Relaxed structures: I-42d CuAlTe2(001) on I4/mmm Sr4P2O(110)

3 cells of CuAlTe2(001) on 2 of Sr4P2O(110), with [1-10] along [1-1-1]; the film is strained by +4.2% and −4.4% in the plane and +0.4% along its normal. The learned potential PET-MAD placed the film on the substrate, for up to three pairs of terminations. DFT then relaxed up to 6 Å on each side of the interface, with the rest of the substrate held and the rest of the film rigid, and the same atoms of each slab alone.

The interface (21 Al, 21 Cu, 14 O, 28 P, 56 Sr and 42 Te atoms), relaxed in r2SCAN+rVV10:
182
Lattice="3.3913 7.9737 0 -10.1738 7.9737 0 0 0 60.48" pbc="T T F"
Sr -5.519 7.965 7.132
Sr 1.264 7.965 7.132
O -3.549 7.956 8.426
O 3.233 7.956 8.426
P -6.613 5.714 8.743
P 0.169 5.714 8.743
P -6.609 10.224 8.735
P 0.174 10.224 8.735
Sr 0.074 2.724 8.76
Sr -3.31 5.25 8.762
Sr -3.317 10.697 8.76
Sr -6.701 13.224 8.762
Sr -8.312 7.973 9.915
Sr -1.529 7.973 9.915
Sr -4.924 7.972 10.389
Sr 1.859 7.972 10.389
P 0.07 2.173 11.931
Sr -3.435 2.754 11.932
Sr -0.043 5.218 11.932
P -3.32 5.798 11.935
O -6.798 7.972 11.877
O -0.016 7.972 11.877
P -3.321 10.146 11.931
Sr -6.826 10.728 11.932
Sr -3.434 13.191 11.932
P -6.712 13.771 11.935
Sr -8.478 7.974 13.576
Sr -5.087 7.974 13.576
Sr -1.696 7.974 13.576
Sr 1.696 7.974 13.576
O 0 0 15.271
Sr 0 2.791 15.271
Sr -3.391 5.183 15.271
P -6.782 5.819 15.271
P 0 5.819 15.271
O -3.391 7.974 15.271
P -6.782 10.129 15.271
P 0 10.129 15.271
Sr -3.391 10.765 15.271
Sr -6.782 13.156 15.271
Sr -8.478 7.974 16.967
Sr -5.087 7.974 16.967
Sr -1.696 7.974 16.967
Sr 1.696 7.974 16.967
P 0 2.155 18.662
Sr -3.391 2.791 18.662
Sr 0 5.183 18.662
P -3.391 5.819 18.662
O -6.782 7.974 18.662
O 0 7.974 18.662
P -3.391 10.129 18.662
Sr -6.782 10.765 18.662
Sr -3.391 13.156 18.662
P -6.782 13.793 18.662
Sr -8.478 7.974 20.358
Sr -5.087 7.974 20.358
Sr -1.696 7.974 20.358
Sr 1.696 7.974 20.358
O 0 0 22.054
Sr 0 2.791 22.054
Sr -3.391 5.183 22.054
P -6.782 5.819 22.054
P 0 5.819 22.054
O -3.391 7.974 22.054
P -6.782 10.129 22.054
P 0 10.129 22.054
Sr -3.391 10.765 22.054
Sr -6.782 13.156 22.054
Sr -8.478 7.974 23.749
Sr -5.087 7.974 23.749
Sr -1.696 7.974 23.749
Sr 1.696 7.974 23.749
P 0.059 2.161 25.385
Sr -3.448 2.767 25.434
Sr -0.064 5.213 25.353
P -3.325 5.799 25.374
O -6.805 7.963 25.436
P -3.314 10.128 25.377
Sr -6.819 10.744 25.426
Sr -3.443 13.204 25.389
P -6.736 13.798 25.413
O -0.024 7.861 25.47
Sr -4.946 7.957 26.973
Sr 1.854 8.001 26.978
Sr -1.556 7.942 27.448
Sr -8.307 8.006 27.4
P -6.631 5.748 28.518
P -6.535 10.227 28.525
P 0.189 10.182 28.543
Sr -3.365 10.771 28.527
P 0.339 5.729 28.589
Sr 0.098 2.685 28.67
Sr -3.457 5.225 28.664
Sr -6.561 13.21 28.721
O -0.141 0.146 28.886
O -3.554 7.72 28.864
Sr -5.464 8.008 30.335
Sr 1.377 8.063 30.374
Te -0.38 5.097 31.195
Te -8.775 7.232 31.519
Te -2.83 9.798 31.685
Cu 0.526 4.055 33.454
Al -1.709 4.852 33.574
Cu -7.457 6.645 33.608
Al -4.113 10.107 33.823
Cu -1.657 9.388 33.865
Al -6.387 15.418 33.856
Te -3.522 3.201 34.8
Te 2.033 5.722 34.816
Te -5.873 8.37 34.789
Te 0.437 1.885 34.855
Te -1.837 7.137 34.964
Te -4.095 12.463 34.953
Al -1.629 2.385 36.423
Cu 0.117 6.377 36.436
Al -3.909 7.689 36.437
Cu -7.825 9.035 36.386
Cu -2.121 11.664 36.394
Al -6.183 13.018 36.441
Te -0.771 4.43 37.887
Te -4.693 5.651 37.89
Te -8.684 7.088 37.887
Te 0.959 8.309 37.89
Te -3.032 9.745 37.887
Te -6.954 10.967 37.89
Al 1.223 3.712 39.429
Cu -2.731 5.037 39.428
Al -6.69 6.37 39.429
Cu 2.921 7.695 39.428
Al -1.038 9.028 39.429
Cu -4.992 10.353 39.428
Te 0.349 1.698 40.89
Te -3.549 3.068 40.889
Te 2.103 5.726 40.889
Te -1.912 7.013 40.89
Te -5.81 8.384 40.889
Te -4.173 12.329 40.89
Cu -1.601 2.383 42.418
Al 0.097 6.369 42.44
Cu -3.862 7.699 42.418
Al -7.816 9.027 42.44
Al -2.164 11.685 42.44
Cu -6.123 13.015 42.418
Te -0.737 4.322 43.892
Te -4.728 5.759 43.889
Te -8.65 6.98 43.892
Te 0.924 8.416 43.889
Te -2.998 9.638 43.892
Te -6.989 11.074 43.889
Cu 1.226 3.708 45.43
Al -2.733 5.041 45.431
Cu -6.687 6.366 45.43
Al 2.919 7.699 45.431
Cu -1.035 9.024 45.43
Al -4.994 10.357 45.431
Te 0.408 1.739 46.891
Te -3.608 3.027 46.892
Te 2.044 5.684 46.892
Te -1.853 7.055 46.891
Te -5.869 8.342 46.892
Te -4.114 12.371 46.891
Al -1.62 2.39 48.434
Al -3.88 7.706 48.434
Al -6.141 13.022 48.434
Cu 0.126 6.417 48.455
Cu -7.787 9.075 48.455
Cu -2.135 11.733 48.455
Te -0.744 4.419 49.861
Te -8.657 7.077 49.861
Te -3.005 9.734 49.861
Te -4.553 5.662 49.954
Te 1.099 8.32 49.954
Te -6.814 10.978 49.954
Al 1.036 3.031 51.171
Al -6.877 5.689 51.171
Al -1.225 8.347 51.171
Cu -0.08 0.581 51.285
Cu -2.341 5.896 51.285
Cu -4.602 11.212 51.285
Te 0.725 1.808 53.269
Te -1.536 7.124 53.269
Te -3.797 12.44 53.269

The strained slab of I-42d CuAlTe2(001) alone (21 Al, 21 Cu and 42 Te atoms), relaxed in r2SCAN+rVV10:
84
Lattice="3.3913 7.9737 0 -10.1738 7.9737 0 0 0 35.84" pbc="T T F"
Te -0.767 4.71 7.056
Te -8.679 7.377 7.057
Te -3.027 10.03 7.056
Cu 0.425 3.914 9.079
Al -2.082 4.83 9.119
Cu -7.492 6.564 9.077
Cu -1.837 9.226 9.078
Al -4.342 10.143 9.12
Al -6.602 15.464 9.121
Te -3.587 2.992 10.296
Te 2.065 5.652 10.295
Te -5.848 8.306 10.295
Te 0.427 1.772 10.47
Te -1.835 7.086 10.469
Te -4.097 12.4 10.47
Cu 0.162 6.331 11.916
Cu -7.75 8.988 11.916
Cu -2.099 11.646 11.916
Al -1.647 2.349 11.959
Al -3.908 7.664 11.959
Al -6.17 12.98 11.959
Te -0.764 4.396 13.399
Te -4.686 5.618 13.402
Te -8.677 7.054 13.399
Te 0.966 8.275 13.402
Te -3.025 9.712 13.399
Te -6.947 10.933 13.402
Al 1.231 3.679 14.941
Cu -2.724 5.004 14.94
Al -6.682 6.336 14.941
Cu 2.929 7.662 14.94
Al -1.03 8.994 14.941
Cu -4.984 10.319 14.94
Te 0.356 1.664 16.403
Te -3.542 3.034 16.402
Te 2.111 5.692 16.402
Te -1.905 6.98 16.403
Te -5.802 8.35 16.402
Te -4.166 12.296 16.403
Cu -1.594 2.35 17.931
Cu -3.855 7.666 17.931
Cu -6.115 12.981 17.931
Al 0.104 6.335 17.952
Al -7.809 8.993 17.952
Al -2.157 11.651 17.952
Te -0.729 4.289 19.404
Te -4.72 5.725 19.401
Te -8.642 6.947 19.404
Te 0.932 8.383 19.401
Te -2.99 9.604 19.404
Te -6.981 11.041 19.401
Cu 1.233 3.675 20.942
Al -2.726 5.008 20.943
Cu -6.68 6.333 20.942
Al 2.926 7.665 20.943
Cu -1.028 8.991 20.942
Al -4.987 10.323 20.943
Te 0.415 1.705 22.404
Te -3.601 2.993 22.405
Te 2.052 5.651 22.405
Te -1.846 7.021 22.404
Te -5.862 8.309 22.405
Te -4.107 12.337 22.404
Al -1.612 2.357 23.946
Al -3.873 7.672 23.946
Al -6.134 12.988 23.946
Cu 0.133 6.384 23.967
Cu -7.78 9.042 23.967
Cu -2.128 11.7 23.967
Te -0.737 4.385 25.373
Te -8.65 7.043 25.373
Te -2.998 9.701 25.373
Te -4.546 5.628 25.467
Te 1.106 8.286 25.467
Te -6.807 10.944 25.467
Al 1.044 2.998 26.683
Al -6.869 5.656 26.683
Al -1.217 8.313 26.683
Cu -0.073 0.547 26.797
Cu -2.334 5.863 26.797
Cu -4.595 11.178 26.797
Te 0.732 1.775 28.782
Te -1.529 7.09 28.782
Te -3.79 12.406 28.782
